Relaxed surfaces of La32PN31 (P4mm)

Miller indices refer to the conventional cell with roughly a = 10.6 Å, c = 10.9 Å. A slab's termination, or an adsorbate's site, needn't be the most stable one. Unless it was free, the lattice is the bulk crystal's, which may come from another functional.

A (100) slab (32 La, 31 N and 1 P atoms), relaxed in r2SCAN with the first 32 atoms held:
64
Lattice="10.4828 0 0 0 11.121 0 0 0 23.688" pbc="T T F"
La 0 10.989 10.255
N 2.664 0.218 10.397
N 7.818 0.218 10.397
N 5.241 3.005 10.431
N 0 3.094 10.419
La 0 5.527 10.413
La 5.241 5.464 10.424
N 2.638 5.814 10.424
N 7.845 5.814 10.424
La 2.635 8.27 10.426
La 7.848 8.27 10.426
N 0 8.523 10.408
N 5.241 8.578 10.436
La 5.241 11.061 10.398
La 2.599 2.688 10.463
La 7.884 2.688 10.463
P 0 0.159 13.061
N 5.241 0.302 13.061
La 5.241 2.766 13.061
La 0 2.974 13.061
N 2.642 3.094 13.061
N 7.84 3.094 13.061
La 2.648 5.527 13.061
La 7.835 5.527 13.061
N 0 5.703 13.061
N 5.241 5.771 13.061
La 0 8.224 13.061
La 5.241 8.2 13.061
N 2.653 8.523 13.061
N 7.83 8.523 13.061
La 2.807 10.989 13.061
La 7.676 10.989 13.061
N 0 0.446 7.948
La 0 2.808 7.91
La 5.241 2.767 7.944
La 2.64 5.531 7.935
La 7.842 5.531 7.935
La 0 8.279 7.881
La 5.241 8.316 7.926
La 2.653 11.114 7.889
La 7.83 11.114 7.889
N 5.241 0.371 8.015
N 0 5.937 8.013
N 5.241 5.936 8.044
N 2.624 8.731 8.031
N 7.859 8.731 8.031
N 2.64 3.163 8.068
N 7.843 3.163 8.068
N 5.241 8.766 15.446
N 2.658 0.325 15.504
N 7.825 0.325 15.504
La 2.588 2.732 15.528
La 7.895 2.732 15.528
N 5.241 3.143 15.472
N 0 3.266 15.477
N 2.648 5.962 15.465
N 7.835 5.962 15.465
N 0 8.704 15.509
La 5.241 5.5 15.61
La 0 5.596 15.632
La 2.659 8.334 15.577
La 7.824 8.334 15.577
La 5.241 0.012 15.669
La 0 11.005 15.835
